Relaxed structures from a DFT study of one Cl2 molecule in amorphous SiO2

They can include metastable forms, forms that only their symmetry keeps from distorting, and reference structures, such as a clean host or a free molecule. Many lattices were held, and may come from another functional. Learned potentials proposed many of the starting structures, and made any amorphous part.

A cell of the film with one added Cl2 (2 Cl, 72 O and 36 Si atoms), relaxed in r2SCAN+rVV10:
110
Lattice="11.7281 0.0129 -0.0083 0.0129 11.4017 0.174 -0.0083 0.174 11.5722" pbc="T T T"
O 9.125 4.031 0.07
O 2.594 0.432 0.316
Si 3.448 1.788 0.252
Si 11.512 8.749 0.266
Si 2.45 10.224 0.28
O 3.637 5.209 0.401
Si 5.238 5.371 0.485
O 0.868 9.909 0.518
O 8.789 6.518 0.934
O 7.848 11.218 0.981
O 11.396 3.234 1.147
O 3.29 9.404 1.414
O 10.936 8.031 1.614
O 5.934 9.43 1.579
O 3.818 2.435 1.691
Si 9.42 7.549 2.01
Si 7.394 10.022 1.972
O 5.453 5.617 2.07
O 8.464 8.837 2.099
Si 4.55 9.822 2.34
O 4.448 11.408 2.503
Si 0.087 3.651 2.657
Si 4.54 1.511 2.811
O 1.623 3.256 2.911
O 6.121 1.82 2.973
O 11.646 5.26 2.982
O 8.702 1.45 3.437
O 9.519 6.748 3.417
O 7.219 10.721 3.422
Si 4.9 5.566 3.6
Si 7.228 0.859 3.697
O 10.844 2.864 3.652
O 3.883 4.338 3.858
O 4.565 9.286 3.852
O 3.624 1.803 4.111
Si 2.763 3.189 4.064
O 8.366 3.93 4.129
Si 10.835 6.088 4.115
O 4.083 6.836 4.163
Si 9.386 2.666 4.264
O 6.267 5.554 4.455
O 11.569 7.348 4.848
Si 4.149 8.223 4.978
Si 7.32 4.606 5.182
O 6.863 0.865 5.263
O 10.502 5.061 5.345
O 1.937 3.215 5.443
O 2.692 8.629 5.561
O 9.508 2.288 5.83
O 6.434 3.44 5.86
O 9.772 9.048 5.982
Si 10.994 8.008 6.224
O 8.127 5.455 6.306
O 5.15 8.206 6.26
Si 6.454 1.929 6.401
Si 9.693 5.44 6.723
O 4.997 1.54 6.909
Si 1.896 3.627 6.983
O 2.2 5.224 6.986
O 0.509 8.688 6.991
O 9.184 11.285 6.98
Si 9.085 1.435 7.142
O 10.286 6.874 7.149
Si 2.121 8.786 7.061
O 7.263 9.435 7.06
Si 8.847 9.731 7.13
O 7.568 1.807 7.569
Si 5.904 8.723 7.599
O 0.473 3.32 7.655
O 2.592 10.162 7.764
O 2.985 2.868 7.878
O 9.886 4.438 7.958
O 2.752 7.593 7.988
O 10.08 1.87 8.322
Si 4.276 2.014 8.264
Si 2.217 6.115 8.326
Si 10.856 3.272 8.517
O 5.033 9.765 8.503
O 6.25 7.493 8.613
O 9.347 9.203 8.591
O 0.697 6.231 8.877
Cl 11.66 10.787 8.895
O 3.848 0.648 9.002
Si 3.64 10.463 8.974
O 5.309 2.93 9.134
O 3.064 5.33 9.462
Cl 0.857 0.875 9.578
O 11.104 3.437 10.104
O 7.917 6.065 10.098
Si 6.851 7.295 10.108
Si 8.905 9.608 10.097
O 8.53 11.191 10.109
Si 0.274 6.376 10.426
O 3.038 9.95 10.399
O 7.625 8.684 10.526
Si 5.927 2.76 10.635
O 10.439 6.181 10.557
O 7.375 2.066 10.666
Si 2.615 4.744 10.917
O 0.612 7.86 10.946
O 2.674 3.114 10.958
Si 8.363 0.877 11.134
O 10.136 9.395 11.11
Si 9.043 5.759 11.214
O 5.736 6.84 11.203
O 4.932 1.654 11.281
O 1.141 5.298 11.271
O 5.911 4.182 11.44
O 9.747 1.63 11.543
Si 10.345 3.139 11.514

A cell of the film with one added Cl2 (2 Cl, 72 O and 36 Si atoms), relaxed in r2SCAN+rVV10:
110
Lattice="11.5768 0.2785 -0.1733 0.2785 11.6497 -0.3982 -0.1733 -0.3982 12.0152" pbc="T T T"
O 3.794 11.73 -0.444
O 2.836 7.275 -0.078
O 5.138 8.748 -0.084
Si 1.228 6.986 0.009
Si 5.317 3.132 0.09
O 0.291 8.32 0.116
Si 11.182 0.37 0.212
Si 0.325 3.055 0.574
Si 3.818 8.296 0.741
O 11.541 1.815 0.822
O 4.305 4.178 0.832
O 2.902 9.65 0.805
O 10.85 10.897 0.799
O 9.376 8.593 0.974
Si 10.856 9.299 1.014
O 1.837 3.333 1.058
O 10.878 4.335 1.113
O 5.809 2.054 1.217
O 1.031 6.27 1.429
Si 3.133 3.771 1.895
O 7.103 7.458 2.001
O 9.411 6.202 2.095
Si 8.707 7.646 2.137
O 4.396 7.671 2.129
Si 10.441 5.034 2.486
O 11.315 9.156 2.57
Si 5.159 1.796 2.706
O 3.714 2.527 2.746
O 2.756 4.982 2.905
Si 1.476 5.976 2.943
Si 5.821 7.865 2.926
O 4.893 0.252 3.128
O 5.981 9.446 3.193
O 9.734 3.919 3.373
O 0.139 5.275 3.542
Cl 1.375 0.159 3.637
O 9.039 8.334 3.582
O 6.168 2.533 3.727
O 1.825 7.319 3.759
Si 10.376 9.195 3.903
Si 5.484 10.799 3.889
O 5.864 7.001 4.298
O 9.905 10.68 4.3
Cl 1.112 1.984 4.359
O 9.38 1.666 4.549
Si 9.446 3.27 4.792
O 6.677 11.433 4.753
O 4.308 10.393 4.923
O 11.29 8.509 5.042
Si 6.449 3.283 5.124
O 7.974 3.797 5.217
Si 1.295 7.883 5.189
O 5.477 4.561 5.3
Si 9.555 0.396 5.529
O 2.098 9.219 5.585
Si 5.625 6.141 5.656
O 10.542 3.697 5.932
Si 3.265 10.183 6.136
O 1.562 6.675 6.22
O 6.253 2.191 6.305
O 4.243 6.683 6.303
O 10.91 0.603 6.381
Si 6.725 0.653 6.457
O 8.326 0.44 6.608
O 6.838 6.269 6.734
O 2.441 0.005 6.905
Si 2.868 6.346 7.101
Si 10.276 3.926 7.535
O 2.845 4.794 7.464
O 9.06 4.957 7.543
O 3.833 9.531 7.521
O 5.914 0.115 7.746
Si 10.889 1.119 7.917
O 3.229 2.318 7.947
Si 7.851 5.908 7.954
O 9.943 2.434 8.116
Si 2.359 0.981 8.18
O 10.625 11.499 8.348
O 2.75 7.283 8.416
O 7.142 9.54 8.376
O 0.806 1.308 8.476
O 11.47 4.531 8.456
O 8.513 7.293 8.477
Si 3.28 3.779 8.633
Si 6.731 11.071 8.694
Si 3.594 8.598 8.836
O 4.73 4.183 9.194
O 7.137 5.094 9.157
O 5.038 8.069 9.319
Si 8.107 8.61 9.299
O 2.937 0.257 9.489
Si 9.537 11.178 9.491
O 7.802 0.169 9.589
O 9.374 9.558 9.693
O 2.217 3.868 9.843
O 5.61 11.155 9.847
Si 0.65 4.185 10.068
Si 5.926 4.71 10.141
O 2.825 9.293 10.083
O 7.279 8.137 10.621
Si 4.019 0.352 10.668
Si 5.74 7.65 10.712
O 0.557 5.627 10.828
O 5.565 6.062 10.945
O 4.359 1.89 10.966
O 0.05 2.992 11
O 9.819 0.259 11.193
O 6.256 3.588 11.283
O 1.043 10.726 11.326
Si 2.531 10.135 11.451

A cell of the film with one added Cl2 (2 Cl, 72 O and 36 Si atoms), relaxed in r2SCAN+rVV10:
110
Lattice="11.5768 0.2785 -0.1733 0.2785 11.6497 -0.3982 -0.1733 -0.3982 12.0152" pbc="T T T"
O 3.821 11.704 -0.431
O 2.833 7.252 -0.069
O 5.138 8.737 -0.084
Si 1.218 6.991 0.014
Si 5.332 3.121 0.088
O 0.297 8.336 0.117
Si 11.217 0.366 0.194
Si 0.329 3.064 0.553
Si 3.821 8.275 0.742
O 11.586 1.811 0.804
O 4.333 4.186 0.817
O 2.906 9.628 0.804
O 10.892 10.92 0.813
O 1.851 3.374 0.98
O 9.381 8.636 0.977
Si 10.873 9.319 1.023
O 10.878 4.31 1.129
O 5.814 2.038 1.216
O 1.001 6.284 1.435
Si 3.135 3.784 1.851
O 7.114 7.472 1.999
O 9.436 6.232 2.056
O 4.406 7.649 2.125
Si 8.717 7.669 2.128
Si 10.433 5.044 2.481
O 11.324 9.161 2.579
Si 5.135 1.788 2.694
O 3.691 2.521 2.691
O 2.751 4.986 2.866
Si 1.465 5.971 2.942
Si 5.826 7.862 2.924
O 4.863 0.248 3.131
O 5.965 9.443 3.196
O 9.671 3.967 3.371
O 0.129 5.271 3.544
O 9.042 8.344 3.581
O 6.125 2.531 3.728
O 1.825 7.3 3.777
Cl 0.958 1.848 3.936
Si 10.382 9.199 3.91
Si 5.462 10.795 3.89
O 5.872 6.993 4.294
O 9.926 10.69 4.305
O 9.36 1.676 4.516
Si 9.413 3.28 4.778
O 6.657 11.426 4.754
O 4.282 10.39 4.919
O 11.285 8.499 5.049
Si 6.414 3.276 5.125
O 7.938 3.783 5.221
Si 1.29 7.868 5.204
O 5.449 4.558 5.302
Cl 1.96 2.807 5.351
Si 9.556 0.42 5.512
O 2.087 9.207 5.604
Si 5.616 6.137 5.651
O 10.506 3.693 5.919
Si 3.262 10.164 6.15
O 1.553 6.662 6.242
O 6.214 2.183 6.304
O 4.23 6.68 6.289
O 10.911 0.652 6.36
Si 6.714 0.653 6.452
O 8.32 0.463 6.585
O 6.823 6.265 6.736
O 2.448 -0.016 6.939
Si 2.869 6.324 7.103
Si 10.266 3.93 7.522
O 2.867 4.763 7.459
O 9.048 4.957 7.535
O 3.846 9.497 7.523
O 5.924 0.111 7.75
Si 10.895 1.129 7.908
O 3.254 2.3 8.017
Si 7.84 5.904 7.952
O 9.953 2.443 8.124
Si 2.365 0.964 8.209
O 10.626 11.493 8.313
O 11.462 4.549 8.438
O 2.772 7.246 8.431
O 7.15 9.54 8.379
O 0.812 1.299 8.493
O 8.503 7.287 8.479
Si 3.281 3.777 8.668
Si 6.747 11.072 8.698
Si 3.615 8.566 8.841
O 4.718 4.205 9.237
O 7.134 5.082 9.153
O 5.061 8.037 9.323
Si 8.115 8.609 9.301
O 2.938 0.226 9.514
Si 9.557 11.17 9.474
O 7.821 0.166 9.589
O 9.392 9.551 9.677
O 2.194 3.888 9.85
O 5.631 11.16 9.855
Si 0.625 4.202 10.059
O 2.849 9.265 10.086
Si 5.942 4.706 10.16
O 7.295 8.15 10.633
Si 4.032 0.339 10.681
Si 5.762 7.643 10.726
O 0.533 5.64 10.829
O 4.355 1.882 10.972
O 0.011 3.008 10.983
O 5.612 6.056 10.98
O 9.856 0.247 11.171
O 6.28 3.563 11.279
O 1.073 10.715 11.309
Si 2.555 10.113 11.451

A cell of the film with one added Cl2 (2 Cl, 72 O and 36 Si atoms), relaxed in r2SCAN+rVV10:
110
Lattice="11.5768 0.2785 -0.1733 0.2785 11.6497 -0.3982 -0.1733 -0.3982 12.0152" pbc="T T T"
O 3.818 11.722 -0.451
O 2.868 7.26 -0.081
O 5.144 8.761 -0.096
Si 1.261 6.972 -0.005
Si 5.278 3.15 0.096
O 0.338 8.312 0.093
Si 11.2 0.367 0.212
Cl 7.533 11.004 0.476
Si 0.291 3.059 0.562
Si 3.829 8.302 0.736
O 11.526 1.818 0.836
O 4.249 4.187 0.822
O 2.901 9.647 0.788
O 10.922 10.86 0.786
O 9.449 8.506 0.958
Si 10.904 9.263 1.008
O 1.787 3.36 1.071
O 10.838 4.363 1.066
O 5.737 2.091 1.246
O 1.041 6.274 1.42
Si 3.091 3.782 1.9
O 7.103 7.498 1.984
Si 8.71 7.631 2.134
O 4.408 7.697 2.13
O 9.336 6.148 2.163
Cl 8.099 0.457 2.29
Si 10.429 5.014 2.475
O 11.333 9.139 2.575
Si 5.089 1.807 2.728
O 3.635 2.529 2.761
O 2.744 4.993 2.916
Si 1.465 5.986 2.941
Si 5.831 7.894 2.929
O 4.82 0.261 3.143
O 5.987 9.47 3.218
O 9.828 3.82 3.342
O 0.116 5.294 3.518
O 9.034 8.353 3.563
O 6.08 2.545 3.764
O 1.824 7.32 3.765
Si 10.387 9.177 3.901
Si 5.452 10.817 3.898
O 5.881 7.016 4.296
O 9.961 10.662 4.337
O 9.359 1.637 4.562
Si 9.456 3.249 4.774
O 6.624 11.482 4.767
O 4.27 10.386 4.914
O 11.273 8.459 5.042
Si 6.454 3.307 5.126
O 7.982 3.825 5.12
Si 1.285 7.873 5.195
O 5.489 4.584 5.327
Si 9.568 0.376 5.556
O 2.056 9.228 5.591
Si 5.635 6.167 5.66
O 10.532 3.664 5.932
Si 3.236 10.182 6.133
O 1.569 6.67 6.227
O 6.334 2.233 6.335
O 4.247 6.706 6.299
O 10.92 0.634 6.395
Si 6.733 0.673 6.469
O 8.326 0.397 6.616
O 6.841 6.296 6.748
O 2.42 0.007 6.904
Si 2.879 6.346 7.1
Si 10.267 3.919 7.532
O 2.869 4.792 7.456
O 9.044 4.943 7.522
O 3.815 9.528 7.511
O 5.919 0.142 7.757
Si 10.9 1.129 7.937
O 3.244 2.311 7.933
Si 7.852 5.907 7.959
O 9.942 2.436 8.137
Si 2.364 0.981 8.181
O 11.46 4.536 8.448
O 2.759 7.273 8.423
O 7.161 9.547 8.36
O 10.64 11.502 8.359
O 0.817 1.321 8.495
O 8.526 7.284 8.489
Si 3.29 3.771 8.623
Si 6.747 11.077 8.69
Si 3.591 8.598 8.829
O 4.734 4.178 9.198
O 7.143 5.088 9.164
O 5.045 8.085 9.304
Si 8.119 8.614 9.289
O 2.955 0.251 9.48
Si 9.547 11.176 9.498
O 7.818 0.172 9.587
O 9.389 9.553 9.682
O 2.214 3.842 9.822
O 5.622 11.148 9.839
Si 0.652 4.169 10.054
Si 5.926 4.712 10.145
O 2.823 9.292 10.074
O 7.279 8.158 10.612
Si 4.035 0.349 10.662
Si 5.74 7.661 10.698
O 0.583 5.609 10.82
O 5.566 6.076 10.931
O 4.364 1.891 10.955
O 0.042 2.976 10.983
O 9.823 0.248 11.207
O 6.233 3.605 11.308
O 1.07 10.767 11.307
Si 2.542 10.139 11.441

A cell of the film with one added Cl2 (2 Cl, 72 O and 36 Si atoms), relaxed in r2SCAN+rVV10:
110
Lattice="11.5768 0.2785 -0.1733 0.2785 11.6497 -0.3982 -0.1733 -0.3982 12.0152" pbc="T T T"
Si 1.247 6.972 -0.084
O 2.854 7.278 -0.129
O 0.3 8.302 -0.055
O 5.112 8.828 -0.075
Si 11.138 0.364 0.141
Si 5.297 3.092 0.094
Si 0.237 3.007 0.606
O 10.725 10.835 0.601
Si 3.808 8.299 0.733
O 4.208 4.089 0.786
Si 10.845 9.245 0.843
O 2.865 9.636 0.799
O 11.375 1.787 0.861
O 9.411 8.451 0.882
O 1.765 3.204 1.073
O 10.878 4.373 1.136
O 5.795 2.051 1.247
O 1.034 6.267 1.337
Si 3.064 3.69 1.874
O 7.127 7.477 2.009
O 4.418 7.641 2.093
Si 8.735 7.613 2.122
O 9.326 6.12 2.181
O 11.39 9.164 2.368
Si 10.474 5.056 2.524
Si 5.116 1.768 2.714
O 3.653 2.469 2.753
O 2.71 4.935 2.845
Si 1.505 6.017 2.849
Si 5.824 7.828 2.922
O 4.89 0.207 3.087
O 5.97 9.4 3.23
O 9.964 3.863 3.437
O 0.144 5.438 3.516
O 9.169 8.364 3.509
O 1.965 7.381 3.571
Si 10.515 9.248 3.733
O 6.087 2.5 3.766
Si 5.568 10.809 3.865
O 10.03 10.734 4.105
O 5.859 6.924 4.274
O 9.34 1.664 4.569
O 6.826 11.477 4.606
Si 9.449 3.26 4.803
O 11.528 8.69 4.843
O 7.971 3.872 5.043
Si 1.494 7.944 5.018
O 4.48 10.524 5.011
Si 6.481 3.259 5.124
O 5.485 4.504 5.38
Si 9.631 0.356 5.461
O 2.341 9.22 5.468
Si 5.679 6.096 5.666
O 10.439 3.641 6.037
O 1.738 6.694 6.007
Si 3.389 10.225 6.146
O 10.99 0.574 6.308
O 6.473 2.153 6.314
Si 6.854 0.581 6.389
O 4.347 6.651 6.386
Cl 10.403 6.686 6.421
O 8.434 0.265 6.571
O 6.932 6.243 6.693
O 2.453 0.001 6.895
Si 2.903 6.362 7.062
O 2.771 4.833 7.506
O 3.9 9.565 7.548
O 5.987 -0.014 7.618
Si 10.132 3.757 7.638
Cl 11.151 7.966 7.724
O 8.785 4.603 7.753
Si 10.922 0.97 7.881
O 3.194 2.331 7.911
Si 7.774 5.813 8.014
Si 2.366 0.969 8.174
O 9.923 2.227 8.155
O 10.668 11.283 8.225
O 2.711 7.343 8.336
O 7.17 9.416 8.341
O 0.804 1.21 8.502
O 11.3 4.448 8.519
Si 3.181 3.773 8.645
O 8.491 7.145 8.598
Si 6.767 10.964 8.596
Si 3.585 8.608 8.829
O 6.887 5.186 9.192
O 4.562 4.201 9.335
O 4.997 8.026 9.346
Si 8.099 8.517 9.335
Si 9.568 11.08 9.396
O 7.841 0.071 9.469
O 2.983 0.25 9.464
O 9.356 9.485 9.732
O 5.649 11.085 9.75
O 2.082 3.72 9.816
Si 0.546 4.106 10.083
O 2.78 9.293 10.063
Si 5.775 4.749 10.24
Si 4.084 0.291 10.625
O 7.241 8.118 10.658
O 0.561 5.581 10.772
Si 5.697 7.657 10.755
O 4.454 1.814 10.933
O 9.889 0.276 11.011
O -0.059 2.941 11.039
O 5.459 6.091 11.083
O 6.209 3.621 11.338
Si 2.541 10.134 11.449
O 1.081 10.799 11.365
O 3.691 11.275 11.535

A cell of the film with one added Cl2 (2 Cl, 72 O and 36 Si atoms), relaxed in r2SCAN+rVV10:
110
Lattice="11.5768 0.2785 -0.1733 0.2785 11.6497 -0.3982 -0.1733 -0.3982 12.0152" pbc="T T T"
O 2.841 7.472 -0.218
Si 1.275 7.014 -0.116
O 5.155 8.885 -0.08
Si 5.231 3.222 0.095
O 0.256 8.273 0.095
Si 11.056 0.368 0.259
Si 0.153 3.015 0.706
Si 3.812 8.42 0.703
O 10.684 10.805 0.711
O 4.05 4.113 0.787
O 2.926 9.791 0.798
O 11.237 1.808 0.958
O 9.374 8.381 1.008
Si 10.791 9.214 0.983
O 10.712 4.369 1.143
O 5.76 2.19 1.246
O 1.26 6.166 1.234
O 1.631 3.183 1.308
Si 2.989 3.716 1.962
O 7.033 7.476 2.064
O 4.353 7.742 2.089
Si 8.641 7.539 2.216
O 9.102 5.996 2.277
O 11.295 9.156 2.524
Si 10.364 5.045 2.552
Si 5.111 1.836 2.709
O 3.644 2.511 2.814
Si 1.491 6.06 2.812
O 4.923 0.261 3.046
O 2.672 4.954 2.961
Si 5.744 7.892 2.957
O 11.596 5.91 3.14
O 5.96 9.462 3.233
O 10.102 3.867 3.596
O 1.889 7.43 3.557
O 9.092 8.238 3.625
O 6.077 2.543 3.776
Si 10.42 9.133 3.896
Si 5.544 10.873 3.852
O 5.733 7.032 4.346
O 9.916 10.592 4.332
O 9.348 1.537 4.477
O 6.772 11.529 4.652
Si 9.437 3.121 4.832
O 7.982 3.794 5.035
Si 1.472 8.067 4.992
O 11.44 8.515 4.986
O 4.41 10.582 4.951
Si 6.456 3.294 5.137
O 2.113 9.521 5.225
O 5.513 4.584 5.378
Si 9.578 0.325 5.53
Cl 1.118 4.098 5.534
Si 5.736 6.16 5.727
Cl 11.39 5.73 5.986
Si 3.232 10.367 6.016
O 2.061 7.039 6.057
O 10.282 3.233 6.2
O 6.359 2.21 6.344
O 10.919 0.545 6.406
Si 6.781 0.647 6.431
O 8.368 0.396 6.625
O 7.091 6.249 6.626
O 4.547 6.682 6.682
O 2.418 0.186 6.782
Si 3.027 6.534 7.215
O 3.632 9.636 7.419
O 5.949 0.031 7.672
O 2.738 5.031 7.653
O 3.058 2.485 7.822
Si 10.124 3.626 7.767
O 8.913 4.662 7.778
Si 10.903 0.927 7.986
Si 7.875 5.851 7.994
Si 2.349 1.069 8.12
O 7.208 9.453 8.312
O 10.7 11.22 8.323
O 9.902 2.147 8.418
O 8.63 7.202 8.495
O 2.711 7.448 8.508
O 0.801 1.165 8.563
O 11.356 4.307 8.578
Si 6.779 10.989 8.623
Si 3.176 3.862 8.656
Si 3.484 8.824 8.827
O 4.655 4.159 9.197
O 6.961 5.265 9.182
O 3.124 0.366 9.332
O 4.96 8.399 9.312
Si 8.133 8.519 9.281
O 7.861 0.072 9.493
Si 9.567 11.058 9.463
O 9.366 9.461 9.767
O 5.68 11.134 9.799
O 2.162 3.77 9.907
O 2.693 9.526 10.049
Si 0.6 4.109 10.142
Si 5.758 4.842 10.15
O 7.223 8.058 10.547
Si 4.121 0.401 10.584
Si 5.634 7.787 10.644
O 0.567 5.639 10.725
O 5.26 6.224 10.81
O 4.52 1.918 10.888
O 9.818 0.242 11.112
O 0.02 2.969 11.141
O 6.112 3.832 11.386
Si 2.513 10.302 11.474
O 1.027 10.892 11.488
O 3.358 -0.178 11.887

A cell of the film with one added Cl2 (2 Cl, 72 O and 36 Si atoms), relaxed in r2SCAN+rVV10:
110
Lattice="11.4081 0.2231 0.1478 0.2229 12.0445 -0.0939 0.1478 -0.094 12.0392" pbc="T T T"
O 3.111 10.22 0.082
Si 1.761 9.325 0.19
O 10.655 7.317 0.347
Si 6.133 0.249 0.413
O 7.453 11.137 0.42
O 2.206 7.84 0.597
O 2.982 0.731 0.728
Si 7.952 9.63 0.702
O 9.569 9.755 0.662
O 8.23 3.863 0.779
Si 1.982 6.35 1.174
O 0.738 9.839 1.329
O 10.71 1.432 1.462
O 5.381 0.452 1.822
Si 10.567 6.995 1.931
Si 10.603 9.877 1.921
Si 3.805 0.737 2.122
Si 8.239 4.768 2.121
O 0.627 6.15 2.07
O 6.743 5.394 2.246
O 3.14 5.905 2.188
O 9.358 5.95 2.169
O 7.608 9.133 2.206
O 10.43 8.434 2.695
O 10.287 11.21 2.785
Si 10.14 0.795 2.859
O 3.79 2.096 3.005
O 3.611 11.527 2.975
O 8.583 1.269 3.054
O 5.731 7.637 3.219
O 8.541 3.821 3.394
Si 6.056 6.077 3.541
Si 6.695 8.908 3.521
O 5.886 10.268 3.725
Si 3.171 5.825 3.794
Si 7.883 2.449 3.938
O 6.268 2.615 3.877
O 11.128 1.333 4.037
O 4.705 5.401 4.087
Si 4.667 11.192 4.183
Si 4.794 2.101 4.318
O 2.766 7.291 4.383
O 2.261 4.683 4.495
O 4.991 0.57 4.829
O 7.118 5.957 4.752
O 7.497 8.531 4.9
O 0.32 7.204 5.318
O 3.851 10.42 5.309
Si 0.405 1.15 5.372
O 8.267 2.151 5.467
O 4.01 2.928 5.461
O 1.546 11.88 5.485
O 1.353 2.464 5.574
Si 1.829 7.718 5.635
Si 2.53 3.584 5.67
Si 7.631 7.126 5.739
O 1.681 9.294 5.927
O 9.181 6.81 6.005
Si 2.465 10.687 6.073
O 9.996 3.866 6.515
O 10.559 1.352 6.58
Si 10.616 7.192 6.599
Si 9.307 2.394 6.653
O 2.425 7.032 6.963
O 2.57 4.38 7.096
O 6.755 7.05 7.105
Cl 7.645 10.992 7.183
O 11.171 5.966 7.526
O 10.428 8.555 7.465
O 2.943 11.079 7.568
Si 2.933 5.789 7.849
Si 10.517 4.549 7.896
O 8.432 2.442 8.036
O 4.525 5.959 8.061
O 6.724 4.587 8.156
Si 6.111 6.094 8.263
O 1.803 1.394 8.518
O 11.451 3.485 8.66
Si 7.945 3.782 8.849
O 9.215 4.806 8.829
Si 2.245 11.878 8.764
Cl 6.635 11.306 8.868
Si 9.935 8.652 8.994
O 0.797 11.218 8.971
O 8.383 8.266 9.174
O 2.211 5.92 9.296
Si 1.051 2.455 9.478
O 10.161 10.081 9.675
O 6.441 6.72 9.753
O 10.819 7.579 9.813
O 2.112 3.493 10.093
O 3.089 11.814 10.122
O 7.526 3.409 10.35
Si 11.499 10.671 10.338
Si 7.725 7.454 10.42
Si 1.646 4.985 10.482
O 0.414 1.757 10.798
O 11.411 5.276 10.759
O 1.114 9.346 10.811
O 8.807 6.354 10.983
Si 10.427 6.549 10.975
O 5.357 11.668 11.319
O 9.328 1.797 11.381
Si 3.751 11.555 11.54
O 11.105 11.701 11.5
O 7.469 8.499 11.649
Si 8.016 2.665 11.689
Si 10.739 1.229 11.881
O 2.236 5.301 11.931
O 6.866 1.604 12.081

A cell of the film with one added Cl2 (2 Cl, 72 O and 36 Si atoms), relaxed in r2SCAN+rVV10:
110
Lattice="11.4081 0.2231 0.1478 0.2229 12.0445 -0.0939 0.1478 -0.094 12.0392" pbc="T T T"
O 3.104 10.215 0.087
Si 1.76 9.316 0.188
O 10.654 7.316 0.344
Si 6.118 0.243 0.397
O 7.456 11.144 0.407
O 2.207 7.83 0.591
O 2.979 0.73 0.732
Si 7.951 9.638 0.702
O 9.568 9.757 0.659
O 8.233 3.838 0.789
Si 1.982 6.344 1.173
O 0.736 9.824 1.328
O 10.713 1.428 1.464
O 5.384 0.448 1.818
Si 10.565 6.99 1.928
Si 10.601 9.871 1.921
Si 3.81 0.737 2.12
Si 8.242 4.756 2.123
O 0.626 6.145 2.067
O 6.746 5.381 2.246
O 3.14 5.904 2.189
O 9.358 5.941 2.16
O 7.612 9.147 2.21
O 10.421 8.427 2.693
O 10.292 11.205 2.784
Si 10.146 0.79 2.862
O 3.799 2.098 3.003
O 3.611 11.532 2.979
O 8.591 1.266 3.064
O 5.743 7.635 3.207
O 8.55 3.819 3.402
Si 6.061 6.075 3.535
Si 6.696 8.911 3.521
O 5.88 10.266 3.724
Si 3.174 5.832 3.796
Si 7.891 2.446 3.946
O 6.277 2.614 3.881
O 11.138 1.327 4.036
O 4.708 5.407 4.087
Si 4.667 11.195 4.183
Si 4.801 2.102 4.316
O 2.769 7.299 4.382
O 2.263 4.693 4.502
O 7.122 5.956 4.747
O 4.995 0.571 4.829
O 7.484 8.534 4.91
O 0.322 7.222 5.316
O 3.857 10.423 5.314
Si 0.416 1.15 5.369
O 8.269 2.151 5.477
O 4.018 2.935 5.456
O 1.554 11.88 5.491
O 1.364 2.464 5.568
Si 1.835 7.722 5.637
Si 2.537 3.586 5.667
Si 7.631 7.124 5.736
O 1.692 9.295 5.944
O 9.185 6.816 5.996
Si 2.474 10.69 6.082
O 10.005 3.879 6.502
O 10.572 1.361 6.578
Si 9.323 2.405 6.65
Si 10.616 7.204 6.593
O 2.43 7.023 6.96
O 2.579 4.371 7.101
O 6.762 7.043 7.107
O 11.178 5.979 7.516
O 10.415 8.563 7.467
O 2.953 11.084 7.576
Si 10.52 4.564 7.884
Si 2.937 5.784 7.851
O 8.466 2.452 8.042
Cl 6.557 11.644 8.004
O 4.529 5.953 8.063
Cl 5.324 1.301 8.228
O 6.724 4.579 8.163
Si 6.115 6.089 8.265
O 1.782 1.393 8.518
O 11.45 3.5 8.652
Si 7.958 3.787 8.849
O 9.215 4.828 8.812
Si 2.241 11.879 8.767
Si 9.936 8.651 9
O 0.796 11.204 8.957
O 8.378 8.282 9.18
O 2.213 5.914 9.297
Si 1.036 2.459 9.475
O 10.162 10.08 9.682
O 6.443 6.721 9.752
O 10.818 7.573 9.808
O 2.109 3.486 10.092
O 3.059 11.817 10.139
Si 11.509 10.665 10.335
O 7.556 3.418 10.354
Si 7.724 7.458 10.424
Si 1.647 4.978 10.483
O 0.383 1.774 10.793
O 11.412 5.273 10.76
O 1.116 9.332 10.806
O 8.807 6.355 10.98
Si 10.427 6.546 10.974
O 5.345 11.647 11.319
O 9.304 1.751 11.398
Si 3.745 11.551 11.544
O 11.134 11.697 11.501
Si 8.009 2.649 11.692
O 7.467 8.499 11.655
Si 10.735 1.22 11.885
O 2.237 5.289 11.933
O 6.835 1.605 12.056
